Relaxed point defects in SrNb2Se4 (Cmm2)

Each is one defect in a periodic cell, named by the atoms that it adds and removes. Nearby atoms may have rearranged, and its site needn't be the most stable one. Unless it was free, the lattice is the bulk crystal's, which may come from another functional.

Se in place of one Nb atom (Nb15Se33Sr8, charge +3), relaxed in r2SCAN+rVV10:
56
Lattice="3.5166 -7.7511 6.1072 3.5166 -7.7511 -6.1072 14.0663 0 0" pbc="T T T"
Sr 10.582 -7.782 -4.221
Sr 17.532 -7.747 -4.198
Se 5.344 -5.569 -3.231
Se 8.796 -10.016 -3.11
Se 8.779 -5.504 -3.053
Se 12.318 -5.529 -3.067
Se 15.785 -5.529 -3.076
Se 12.368 -9.974 -3.025
Se 15.811 -9.968 -3.047
Se 5.236 -9.914 -3.026
Sr 14.073 -7.752 -1.881
Sr 7.088 -7.721 -1.859
Se 4.484 -3.874 -1.422
Nb 8.793 -11.634 -1.039
Nb 12.322 -11.618 -0.975
Nb 15.823 -11.608 -0.988
Nb 19.333 -11.622 -1.047
Nb 12.313 -3.867 -1.018
Nb 15.74 -3.862 -1.008
Nb 8.895 -3.901 -0.916
Se 7.019 -13.298 -0.106
Se 10.538 -9.924 -0.128
Se 17.588 -9.945 -0.051
Se 10.639 -5.574 -0.059
Se 14.035 -2.184 -0.068
Se 10.546 -13.313 -0.015
Se 14.085 -13.288 -0.048
Se 7.026 -9.993 0.013
Se 3.361 -5.558 0.046
Se 7.103 -2.288 -0.024
Se 17.585 -13.26 0.05
Se 14.073 -9.954 0.079
Se 7.181 -5.587 0.126
Se 14.038 -5.519 0.06
Se 3.387 -2.165 0.143
Se 10.61 -2.201 0.076
Nb 7.005 -11.656 1.944
Nb 10.586 -11.605 1.861
Sr 10.618 -7.727 1.91
Nb 14.068 -11.643 2.012
Nb 17.569 -11.597 2.014
Sr 17.573 -7.78 1.987
Nb 7.163 -3.887 2.021
Nb 10.57 -3.895 1.997
Nb 14.071 -3.835 2.013
Nb 3.399 -3.878 2.094
Se 8.81 -9.943 2.867
Se 5.282 -9.965 3.03
Se 5.286 -5.499 2.988
Se 12.292 -10.021 3.083
Se 15.792 -9.962 3.05
Se 15.749 -5.554 3.061
Se 8.867 -5.534 3.112
Se 12.334 -5.502 3.061
Sr 7.075 -7.742 4.112
Sr 14.001 -7.767 4.241

Se in place of one Nb atom (Nb15Se33Sr8, charge -1, atomic moments summing to 1.6 μB), relaxed in r2SCAN+rVV10:
56
Lattice="3.5166 -7.7511 6.1072 3.5166 -7.7511 -6.1072 14.0663 0 0" pbc="T T T"
Sr 10.57 -7.733 -4.164
Sr 3.522 -7.546 -4.223
Se 8.798 -9.969 -3.065
Se 5.281 -9.991 -3.045
Se 12.331 -9.944 -3.032
Se 15.83 -9.916 -2.996
Se 5.333 -5.501 -3.033
Se 8.827 -5.534 -3.02
Se 12.317 -5.504 -3.028
Se 15.711 -5.582 -2.85
Sr 6.995 -7.722 -1.925
Sr 13.988 -7.778 -1.835
Nb 8.854 -11.79 -1.173
Nb 5.375 -11.799 -1.11
Nb 12.346 -11.62 -0.992
Nb 15.86 -11.612 -0.976
Nb 5.362 -3.832 -0.994
Nb 8.83 -3.839 -1.006
Nb 12.292 -3.844 -0.982
Nb 15.739 -3.81 -0.889
Se 7.156 -13.916 -0.736
Se 7.152 -10.124 -0.078
Se 3.54 -5.492 -0.093
Se 7.09 -2.14 -0.067
Se 14.099 -13.286 -0.039
Se 10.525 -10.027 -0.048
Se 17.693 -9.988 -0.038
Se 7.104 -5.505 0.032
Se 10.557 -5.522 -0.019
Se 10.612 -13.294 0.082
Se 17.582 -13.294 0.122
Se 14.104 -9.966 0.086
Se 14.003 -5.519 0.089
Se 3.547 -2.195 0.065
Se 10.56 -2.185 0.089
Se 13.984 -2.17 0.05
Se 6.178 -11.781 1.423
Nb 14.075 -11.635 2.035
Sr 10.553 -7.771 1.959
Sr 3.518 -7.728 1.969
Nb 3.534 -3.888 1.98
Nb 7.089 -3.809 1.963
Nb 14.013 -3.835 2.031
Nb 10.621 -11.599 2.07
Nb 17.607 -11.56 2.13
Nb 10.576 -3.861 2.053
Se 5.402 -5.531 2.832
Se 15.762 -5.53 2.892
Se 8.82 -9.931 3.055
Se 12.374 -9.926 3.063
Se 15.791 -9.947 3.065
Se 8.805 -5.503 3.052
Se 12.313 -5.527 3.099
Se 5.076 -9.732 3.353
Sr 7.035 -7.751 4.187
Sr 14.166 -7.702 4.268

Se in place of one Nb atom (Nb15Se33Sr8, charge -3), relaxed in r2SCAN+rVV10:
56
Lattice="3.5166 -7.7511 6.1072 3.5166 -7.7511 -6.1072 14.0663 0 0" pbc="T T T"
Sr 10.543 -7.733 -4.18
Sr 3.51 -7.531 -4.242
Se 5.282 -9.98 -3.056
Se 8.801 -9.959 -3.075
Se 12.327 -9.929 -3.052
Se 15.833 -9.904 -2.993
Se 5.328 -5.539 -3.045
Se 8.804 -5.521 -3.027
Se 12.302 -5.518 -3.021
Se 15.715 -5.603 -2.82
Sr 6.996 -7.745 -1.914
Sr 13.975 -7.778 -1.828
Nb 8.901 -11.762 -1.164
Nb 5.406 -11.787 -1.123
Nb 12.355 -11.605 -0.997
Nb 15.874 -11.604 -0.975
Nb 5.33 -3.842 -1
Nb 8.818 -3.835 -0.999
Nb 12.296 -3.847 -0.979
Nb 15.765 -3.843 -0.863
Se 7.158 -13.95 -0.764
Se 7.187 -10.137 -0.06
Se 10.554 -9.987 -0.062
Se 3.554 -5.521 -0.071
Se 7.063 -2.13 -0.091
Se 14.109 -13.273 -0.04
Se 17.714 -9.99 -0.017
Se 7.091 -5.511 0.023
Se 10.551 -5.519 -0.013
Se 14.002 -2.175 0.046
Se 10.642 -13.286 0.069
Se 17.604 -13.288 0.12
Se 14.12 -9.959 0.092
Se 13.994 -5.537 0.106
Se 3.549 -2.202 0.068
Se 10.564 -2.18 0.083
Se 6.161 -11.8 1.417
Nb 7.075 -3.798 1.938
Nb 10.603 -11.589 2.023
Nb 14.069 -11.631 2.043
Sr 10.533 -7.775 1.968
Sr 3.53 -7.727 2.012
Nb 3.536 -3.895 1.98
Nb 14.004 -3.835 2.027
Nb 10.578 -3.853 2.052
Nb 17.611 -11.575 2.165
Se 5.412 -5.525 2.848
Se 15.754 -5.531 2.889
Se 8.789 -9.912 3.037
Se 8.796 -5.494 3.041
Se 12.354 -9.926 3.063
Se 15.788 -9.947 3.075
Se 12.307 -5.526 3.103
Se 5.075 -9.736 3.364
Sr 7.028 -7.754 4.191
Sr 14.152 -7.698 4.26

Se in place of one Nb atom (Nb15Se33Sr8, charge -5, atomic moments summing to 1.6 μB), relaxed in r2SCAN+rVV10:
56
Lattice="3.5166 -7.7511 6.1072 3.5166 -7.7511 -6.1072 14.0663 0 0" pbc="T T T"
Se 6.837 -8.46 -4.835
Sr 10.402 -7.728 -4.205
Sr 3.82 -7.769 -4.135
Se 15.797 -5.625 -3.357
Se 15.895 -10.017 -3.106
Se 12.416 -9.846 -3.073
Se 5.329 -5.391 -3.093
Se 12.287 -5.586 -3.045
Se 8.757 -5.426 -3.042
Se 8.879 -9.924 -2.94
Se 5.16 -10.065 -2.791
Sr 14.372 -7.743 -1.899
Sr 6.92 -7.624 -1.917
Nb 12.362 -11.548 -1.066
Nb 15.801 -4.264 -1.134
Nb 19.308 -11.81 -0.962
Nb 15.827 -11.667 -1.036
Nb 8.826 -11.635 -1.049
Nb 12.351 -3.876 -1.018
Nb 8.896 -3.773 -0.971
Se 17.097 -6.834 -0.813
Se 4.037 -3.565 -0.389
Se 7.121 -13.431 -0.164
Se 14.037 -13.271 -0.062
Se 10.624 -13.234 -0.112
Se 6.979 -10.035 -0.051
Se 10.576 -9.89 -0.144
Se 10.572 -5.505 -0.078
Se 14.272 -2.335 -0.078
Se 7.113 -2.104 -0.06
Se 17.475 -13.432 0.012
Se 17.603 -10.093 -0.032
Se 14.131 -9.952 0.036
Se 10.693 -2.135 0.039
Se 13.948 -5.642 0.061
Se 7.135 -5.451 0.057
Nb 7.056 -11.719 1.85
Sr 3.719 -7.748 1.828
Nb 17.552 -11.709 1.95
Nb 10.565 -11.57 1.85
Sr 10.462 -7.72 1.872
Nb 14.094 -11.614 2.01
Nb 10.571 -3.862 1.986
Nb 14.113 -3.934 2.005
Nb 7.15 -3.755 2.014
Nb 3.473 -3.563 2.075
Se 8.786 -9.914 2.829
Se 15.95 -5.558 2.937
Se 5.316 -5.409 2.889
Se 5.323 -10.142 3.034
Se 15.902 -9.962 3.031
Se 12.316 -9.918 3.006
Se 12.302 -5.569 3.022
Se 8.783 -5.497 3.062
Sr 14.148 -7.75 4.061
Sr 7.146 -8.288 4.579

Se in place of one Nb atom (Nb15Se33Sr8, charge -7), loosely relaxed in r2SCAN+rVV10:
56
Lattice="3.5166 -7.7511 6.1072 3.5166 -7.7511 -6.1072 14.0663 0 0" pbc="T T T"
Se 6.836 -8.402 -4.757
Sr 10.379 -7.714 -4.19
Sr 3.839 -7.764 -4.114
Se 15.788 -5.666 -3.389
Se 15.898 -10.008 -3.105
Se 12.407 -9.808 -3.079
Se 5.332 -5.387 -3.068
Se 12.278 -5.58 -3.036
Se 8.766 -5.414 -3.041
Se 8.87 -9.912 -2.913
Se 5.171 -10.071 -2.775
Sr 14.355 -7.733 -1.904
Sr 6.921 -7.602 -1.865
Nb 15.799 -4.304 -1.183
Nb 12.344 -11.535 -1.089
Nb 19.309 -11.83 -0.959
Nb 15.821 -11.662 -1.043
Nb 8.833 -11.645 -1.047
Nb 12.345 -3.86 -0.99
Nb 8.908 -3.734 -1.01
Se 17.085 -6.863 -0.812
Se 4.035 -3.615 -0.367
Se 7.13 -13.461 -0.172
Se 10.638 -13.255 -0.142
Se 14.024 -13.26 -0.067
Se 10.57 -9.887 -0.145
Se 10.547 -5.479 -0.085
Se 14.309 -2.351 -0.076
Se 7.098 -2.034 -0.076
Se 17.454 -13.444 -0.003
Se 6.977 -10.052 -0.043
Se 17.607 -10.103 -0.027
Se 14.127 -9.945 0.025
Se 7.13 -5.407 0.033
Se 10.696 -2.094 0.034
Se 13.937 -5.642 0.061
Nb 7.041 -11.753 1.843
Nb 10.599 -11.574 1.838
Sr 3.746 -7.741 1.838
Nb 17.56 -11.725 1.944
Sr 10.439 -7.711 1.857
Nb 14.088 -11.6 2.011
Nb 14.117 -3.933 2.016
Nb 10.556 -3.836 1.975
Nb 7.143 -3.719 2.016
Nb 3.495 -3.576 2.102
Se 8.798 -9.91 2.791
Se 15.954 -5.57 2.935
Se 5.328 -5.404 2.878
Se 5.327 -10.154 3.014
Se 15.917 -9.955 3.034
Se 12.314 -9.891 2.978
Se 12.283 -5.56 3.016
Se 8.772 -5.475 3.037
Sr 14.135 -7.756 4.032
Sr 7.203 -8.521 4.701

Se in place of one Nb atom (Nb15Se33Sr8, charge +2, atomic moments summing to 0.8 μB), relaxed in r2SCAN+rVV10:
56
Lattice="3.5166 -7.7511 6.1072 3.5166 -7.7511 -6.1072 14.0663 0 0" pbc="T T T"
Sr 3.53 -7.72 -4.211
Sr 10.543 -7.732 -4.157
Se 5.269 -5.508 -3.162
Se 8.77 -9.973 -3.086
Se 12.35 -9.955 -3.054
Se 15.826 -9.971 -3.062
Se 8.763 -5.503 -3.082
Se 12.325 -5.536 -3.084
Se 15.83 -5.498 -3.09
Se 5.242 -9.977 -3.047
Sr 6.965 -7.702 -2.002
Sr 14.113 -7.743 -1.92
Nb 8.792 -11.629 -1.046
Nb 12.335 -11.625 -1.032
Nb 15.825 -11.629 -1.02
Nb 19.317 -11.631 -1.029
Nb 8.926 -3.869 -1
Nb 12.306 -3.877 -1.037
Nb 15.688 -3.883 -0.996
Se 7.019 -13.306 -0.139
Se 14.076 -13.305 -0.069
Se 10.564 -9.952 -0.137
Se 17.572 -9.952 -0.065
Se 3.346 -5.579 -0.068
Se 10.61 -5.563 -0.053
Se 5.274 -3.878 -0.13
Se 7.2 -2.173 -0.069
Se 10.563 -13.304 -0.037
Se 17.574 -13.287 0.038
Se 7.022 -9.954 -0.035
Se 14.076 -9.97 0.038
Se 14 -2.193 -0.049
Se 7.235 -5.576 0.078
Se 13.998 -5.559 0.065
Se 3.31 -2.177 0.082
Se 10.614 -2.195 0.065
Nb 7.054 -11.644 1.885
Nb 10.529 -11.613 1.885
Sr 10.543 -7.783 1.895
Nb 14.068 -11.648 1.991
Nb 17.58 -11.607 1.992
Sr 3.53 -7.772 1.954
Nb 3.44 -3.899 2.032
Nb 7.108 -3.854 2.03
Nb 10.559 -3.887 2.004
Nb 14.055 -3.866 2.005
Se 8.798 -9.994 2.941
Se 5.304 -10.003 3.029
Se 12.303 -10.006 3.017
Se 15.806 -9.968 3.025
Se 5.297 -5.531 3.019
Se 12.306 -5.532 3.044
Se 8.823 -5.527 3.056
Se 15.781 -5.549 3.053
Sr 7.114 -7.805 4.106
Sr 14.028 -7.762 4.187

Se in place of one Nb atom (Nb15Se33Sr8, charge -2, atomic moments summing to 0.8 μB), loosely relaxed in r2SCAN+rVV10:
56
Lattice="3.5166 -7.7511 6.1072 3.5166 -7.7511 -6.1072 14.0663 0 0" pbc="T T T"
Sr 10.557 -7.731 -4.167
Sr 3.51 -7.525 -4.242
Se 5.284 -9.979 -3.055
Se 8.802 -9.959 -3.075
Se 12.333 -9.936 -3.04
Se 15.831 -9.907 -2.991
Se 5.328 -5.504 -3.041
Se 8.811 -5.524 -3.024
Se 12.307 -5.515 -3.02
Se 15.709 -5.59 -2.827
Sr 6.991 -7.731 -1.916
Sr 13.981 -7.776 -1.821
Nb 8.883 -11.773 -1.171
Nb 5.398 -11.79 -1.123
Nb 12.351 -11.612 -0.993
Nb 15.868 -11.607 -0.975
Nb 5.349 -3.837 -1.011
Nb 8.829 -3.838 -0.995
Nb 12.29 -3.846 -0.98
Nb 15.755 -3.828 -0.877
Se 7.155 -13.949 -0.767
Se 7.181 -10.147 -0.077
Se 10.54 -9.998 -0.063
Se 3.55 -5.508 -0.084
Se 7.078 -2.139 -0.073
Se 14.106 -13.28 -0.037
Se 17.708 -9.99 -0.025
Se 7.099 -5.504 0.029
Se 10.555 -5.525 -0.011
Se 10.629 -13.291 0.069
Se 17.599 -13.288 0.122
Se 14.114 -9.964 0.093
Se 13.997 -5.521 0.104
Se 3.549 -2.2 0.062
Se 10.563 -2.18 0.089
Se 13.994 -2.177 0.05
Se 6.16 -11.794 1.413
Nb 10.604 -11.591 2.032
Nb 14.074 -11.635 2.042
Sr 10.546 -7.779 1.97
Sr 3.519 -7.727 1.991
Nb 3.538 -3.888 1.977
Nb 7.086 -3.803 1.959
Nb 14.008 -3.832 2.036
Nb 10.578 -3.857 2.053
Nb 17.605 -11.571 2.155
Se 5.407 -5.529 2.84
Se 15.76 -5.526 2.887
Se 8.794 -9.939 3.041
Se 12.364 -9.933 3.064
Se 15.787 -9.949 3.072
Se 8.804 -5.501 3.051
Se 12.31 -5.526 3.105
Se 5.064 -9.734 3.357
Sr 7.019 -7.754 4.187
Sr 14.164 -7.697 4.266

Se in place of one Nb atom (Nb15Se33Sr8, charge -4, atomic moments summing to 0.8 μB), relaxed in r2SCAN+rVV10:
56
Lattice="3.5166 -7.7511 6.1072 3.5166 -7.7511 -6.1072 14.0663 0 0" pbc="T T T"
Se 6.828 -8.49 -4.862
Sr 10.43 -7.73 -4.212
Sr 3.806 -7.77 -4.138
Se 15.817 -5.595 -3.323
Se 15.89 -10.023 -3.109
Se 12.42 -9.861 -3.076
Se 5.331 -5.4 -3.101
Se 8.771 -5.438 -3.056
Se 8.892 -9.936 -2.971
Se 12.297 -5.586 -3.049
Se 5.144 -10.064 -2.795
Sr 14.372 -7.746 -1.903
Sr 6.939 -7.632 -1.94
Nb 8.823 -11.629 -1.06
Nb 12.364 -11.556 -1.067
Nb 15.79 -4.243 -1.078
Nb 19.312 -11.803 -0.966
Nb 15.835 -11.669 -1.033
Nb 12.335 -3.881 -1.029
Nb 8.873 -3.782 -1.001
Se 17.072 -6.828 -0.777
Se 4.023 -3.559 -0.39
Se 7.123 -13.419 -0.162
Se 14.044 -13.275 -0.068
Se 10.617 -13.222 -0.098
Se 6.984 -10.028 -0.06
Se 10.579 -9.898 -0.144
Se 10.552 -5.509 -0.085
Se 14.237 -2.327 -0.076
Se 7.119 -2.106 -0.065
Se 17.492 -13.421 0.032
Se 17.608 -10.091 -0.027
Se 14.133 -9.958 0.03
Se 10.67 -2.159 0.035
Se 13.927 -5.645 0.06
Se 7.113 -5.456 0.051
Nb 7.083 -11.701 1.848
Nb 10.58 -11.565 1.872
Sr 3.718 -7.763 1.85
Sr 10.481 -7.724 1.866
Nb 17.558 -11.696 1.967
Nb 14.101 -11.618 2.005
Nb 10.567 -3.874 1.989
Nb 14.105 -3.938 1.996
Nb 7.166 -3.771 1.996
Nb 3.446 -3.568 2.078
Se 8.793 -9.915 2.844
Se 15.936 -5.564 2.94
Se 5.316 -5.399 2.885
Se 15.896 -9.959 3.033
Se 12.335 -9.918 2.999
Se 12.304 -5.573 3.026
Se 5.342 -10.142 3.063
Se 8.788 -5.509 3.062
Sr 14.142 -7.749 4.089
Sr 7.163 -8.203 4.544

Se in place of one Nb atom (Nb15Se33Sr8, charge -6, atomic moments summing to 0.8 μB), loosely relaxed in r2SCAN+rVV10:
56
Lattice="3.5166 -7.7511 6.1072 3.5166 -7.7511 -6.1072 14.0663 0 0" pbc="T T T"
Se 6.832 -8.388 -4.769
Sr 10.373 -7.714 -4.189
Sr 3.827 -7.768 -4.119
Se 15.785 -5.655 -3.375
Se 15.901 -10.011 -3.104
Se 12.412 -9.817 -3.084
Se 5.343 -5.383 -3.098
Se 12.278 -5.579 -3.043
Se 8.75 -5.406 -3.036
Se 8.864 -9.915 -2.927
Se 5.169 -10.068 -2.783
Sr 14.356 -7.741 -1.905
Sr 6.919 -7.613 -1.868
Nb 15.81 -4.286 -1.167
Nb 8.832 -11.639 -1.051
Nb 12.355 -11.533 -1.085
Nb 19.303 -11.826 -0.967
Nb 15.82 -11.663 -1.039
Nb 12.349 -3.864 -1.013
Nb 8.902 -3.743 -0.974
Se 17.099 -6.858 -0.821
Se 4.05 -3.609 -0.364
Se 7.123 -13.446 -0.17
Se 10.575 -9.879 -0.16
Se 14.025 -13.262 -0.065
Se 10.637 -13.246 -0.15
Se 10.562 -5.486 -0.082
Se 14.296 -2.345 -0.077
Se 7.095 -2.048 -0.068
Se 17.458 -13.44 0.002
Se 6.97 -10.053 -0.047
Se 17.607 -10.101 -0.03
Se 14.129 -9.943 0.031
Se 10.703 -2.103 0.037
Se 13.947 -5.639 0.057
Se 7.135 -5.442 0.062
Nb 10.573 -11.575 1.818
Sr 3.747 -7.741 1.831
Nb 7.046 -11.741 1.852
Nb 17.557 -11.717 1.946
Sr 10.433 -7.711 1.857
Nb 14.089 -11.602 2.009
Nb 14.12 -3.934 2.014
Nb 10.564 -3.842 1.979
Nb 7.142 -3.73 2.025
Nb 3.485 -3.586 2.097
Se 8.799 -9.938 2.801
Se 15.951 -5.573 2.935
Se 5.323 -5.404 2.887
Se 5.328 -10.146 3.026
Se 15.911 -9.956 3.028
Se 12.305 -9.904 2.991
Se 12.288 -5.563 3.016
Se 8.778 -5.476 3.045
Sr 14.138 -7.749 4.037
Sr 7.213 -8.48 4.688

One interstitial Sr atom (Nb32Se64Sr17, charge +2), relaxed in r2SCAN+rVV10:
113
Lattice="-14.0663 0 0 -7.0332 0 12.2145 0 15.5023 0" pbc="T T T"
Se -14.064 5.522 0.044
Se -7.03 5.486 0.047
Se -14.067 9.978 0.045
Se -7.035 10.015 0.048
Se -10.563 2.203 0.065
Se -3.496 2.203 0.063
Se -10.568 13.299 0.063
Se -3.501 13.297 0.065
Sr -10.605 7.75 1.741
Sr -3.457 7.75 1.74
Sr -14.065 -0.001 1.947
Sr -7.032 -0.001 1.998
Nb -7.034 3.849 2.023
Nb -14.068 3.87 2.022
Nb -10.555 3.9 2.012
Nb -3.512 3.898 2.014
Nb -14.07 11.63 2.022
Nb -10.558 11.603 2.013
Nb -3.516 11.601 2.013
Nb -7.038 11.652 2.023
Se -12.307 5.551 3.044
Se -8.775 5.553 3.003
Se -5.288 5.551 3.003
Se -1.758 5.551 3.046
Se -5.292 9.948 3.004
Se -1.76 9.949 3.046
Se -12.308 9.951 3.046
Se -8.78 9.95 3.004
Se -12.297 2.239 3.057
Se -8.813 2.242 3.07
Se -5.25 2.239 3.07
Se -1.765 2.237 3.059
Se -12.301 13.264 3.058
Se -8.816 13.262 3.069
Se -5.253 13.259 3.069
Se -1.769 13.262 3.057
Sr -10.57 0 4.222
Sr -14.066 7.75 4.215
Sr -3.499 15.5 4.222
Sr -5.214 7.75 5.047
Sr -8.851 7.751 5.047
Nb -15.816 3.891 5.103
Nb -12.318 3.894 5.102
Nb -8.812 3.921 5.09
Nb -5.255 3.921 5.092
Nb -15.818 11.608 5.102
Nb -12.321 11.609 5.103
Nb -8.815 11.581 5.092
Nb -5.259 11.579 5.091
Se -14.063 2.207 6.031
Se -7.033 2.266 6.029
Se -7.034 13.235 6.028
Se -14.069 13.294 6.03
Se -17.533 5.57 6.127
Se -10.598 5.571 6.126
Se -7.031 5.576 6.119
Se -17.535 9.93 6.128
Se -10.599 9.931 6.128
Se -7.034 9.925 6.121
Se -17.582 2.251 6.156
Se -10.545 2.254 6.154
Se -14.066 5.53 6.177
Se -14.066 9.971 6.178
Se -17.586 13.247 6.154
Se -10.549 13.249 6.155
Sr -14.065 -0.001 8.018
Sr -7.032 -0.001 7.963
Nb -14.066 3.824 8.118
Nb -7.034 3.883 8.113
Nb -7.036 11.618 8.112
Nb -14.07 11.677 8.118
Nb -17.581 3.887 8.151
Nb -10.552 3.888 8.15
Nb -17.584 11.613 8.151
Nb -10.555 11.614 8.151
Sr -17.454 7.75 8.298
Sr -10.678 7.751 8.3
Se -8.781 2.223 9.14
Se -5.282 2.222 9.14
Se -8.783 13.278 9.14
Se -5.284 13.278 9.139
Se -15.837 2.193 9.158
Se -12.29 2.192 9.156
Se -15.774 5.48 9.195
Se -12.356 5.479 9.195
Se -8.782 5.535 9.163
Se -5.281 5.534 9.164
Se -15.776 10.021 9.196
Se -12.358 10.022 9.196
Se -8.784 9.967 9.165
Se -5.283 9.967 9.165
Se -15.841 13.308 9.156
Se -12.295 13.309 9.157
Sr -17.614 0.001 10.317
Sr -7.032 7.75 10.318
Sr -10.519 15.5 10.317
Sr -14.066 7.751 10.386
Nb -15.815 3.825 11.222
Nb -12.317 3.824 11.221
Nb -19.351 3.859 11.201
Nb -8.781 3.859 11.201
Nb -19.356 11.643 11.201
Nb -8.785 11.642 11.202
Nb -15.819 11.677 11.222
Nb -12.321 11.676 11.222
Se -17.574 5.502 12.121
Se -10.556 5.5 12.123
Se -17.578 10.001 12.123
Se -10.56 10 12.123
Se -14.064 2.164 12.191
Se -7.03 2.202 12.174
Se -14.068 13.337 12.19
Se -7.036 13.298 12.173

One Sr vacancy (Nb32Se64Sr15, charge -2), relaxed in r2SCAN+rVV10:
111
Lattice="-14.0663 0 0 -7.0332 0 12.2145 0 15.5023 0" pbc="T T T"
Se -10.551 2.229 0.053
Se -3.521 2.227 0.052
Se -14.071 5.523 0.075
Se -7.035 5.537 0.053
Se -14.062 9.979 0.077
Se -7.031 9.965 0.054
Se -10.546 13.276 0.052
Se -3.516 13.273 0.052
Sr -14.064 0 1.923
Sr -7.031 0 1.917
Nb -14.072 3.827 2.025
Nb -10.578 3.892 2.032
Nb -7.038 3.867 2.023
Nb -3.498 3.888 2.033
Nb -10.574 11.613 2.033
Nb -7.035 11.636 2.023
Nb -3.493 11.611 2.032
Nb -14.068 11.675 2.026
Sr -10.73 7.751 2.054
Sr -3.333 7.752 2.052
Se -8.803 2.224 3.047
Se -5.269 2.222 3.049
Se -8.805 5.536 3.05
Se -8.798 13.28 3.048
Se -5.265 13.278 3.047
Se -12.297 2.191 3.058
Se -1.772 2.186 3.057
Se -15.766 5.489 3.091
Se -12.375 5.491 3.088
Se -5.264 5.535 3.05
Se -15.758 10.013 3.09
Se -12.368 10.013 3.091
Se -8.802 9.967 3.051
Se -5.261 9.968 3.051
Se -12.295 13.316 3.057
Se -1.769 13.313 3.057
Sr -10.541 0.001 4.214
Sr -3.528 -0.001 4.215
Sr -7.033 7.751 4.165
Nb -15.816 3.847 5.113
Nb -12.329 3.851 5.113
Nb -8.8 3.872 5.104
Nb -5.279 3.872 5.105
Nb -8.794 11.632 5.105
Nb -5.274 11.63 5.105
Nb -15.81 11.654 5.113
Nb -12.324 11.654 5.113
Se -10.569 5.529 6.042
Se -3.504 5.527 6.042
Se -10.564 9.975 6.042
Se -3.499 9.974 6.044
Se -14.068 2.17 6.064
Se -7.038 2.208 6.058
Se -14.071 5.54 6.092
Se -7.036 5.534 6.149
Se -14.063 9.962 6.094
Se -14.067 13.333 6.065
Se -7.031 13.294 6.058
Se -17.595 2.209 6.172
Se -10.544 2.212 6.169
Se -7.032 9.968 6.15
Se -17.59 13.291 6.169
Se -10.538 13.294 6.17
Sr -7.032 0 8.047
Sr -17.554 7.751 7.995
Sr -10.575 7.752 7.994
Sr -14.064 0 8.073
Nb -17.591 3.896 8.124
Nb -14.071 3.865 8.088
Nb -10.553 3.897 8.123
Nb -7.039 3.865 8.125
Nb -17.586 11.606 8.125
Nb -14.068 11.637 8.089
Nb -10.549 11.606 8.123
Nb -7.034 11.638 8.125
Se -15.811 5.534 9.147
Se -12.326 5.535 9.147
Se -15.807 9.968 9.148
Se -12.322 9.968 9.147
Se -19.333 2.229 9.165
Se -15.833 2.234 9.165
Se -12.303 2.235 9.165
Se -8.804 2.229 9.163
Se -8.787 5.54 9.161
Se -5.284 5.541 9.16
Se -8.783 9.962 9.16
Se -5.28 9.962 9.162
Se -19.33 13.274 9.163
Se -15.83 13.269 9.165
Se -12.301 13.268 9.164
Se -8.801 13.273 9.164
Sr -17.584 0.001 10.314
Sr -10.552 -0.001 10.313
Sr -14.068 7.751 10.311
Sr -7.034 7.751 10.347
Nb -19.347 3.884 11.217
Nb -15.837 3.891 11.218
Nb -12.307 3.891 11.218
Nb -8.798 3.882 11.217
Nb -19.341 11.62 11.217
Nb -15.832 11.613 11.218
Nb -12.303 11.611 11.218
Nb -8.792 11.619 11.218
Se -7.036 2.201 12.148
Se -7.031 13.301 12.149
Se -14.07 2.226 12.162
Se -17.595 5.562 12.191
Se -10.545 5.56 12.193
Se -17.589 9.942 12.193
Se -10.539 9.941 12.192
Se -14.064 13.277 12.161
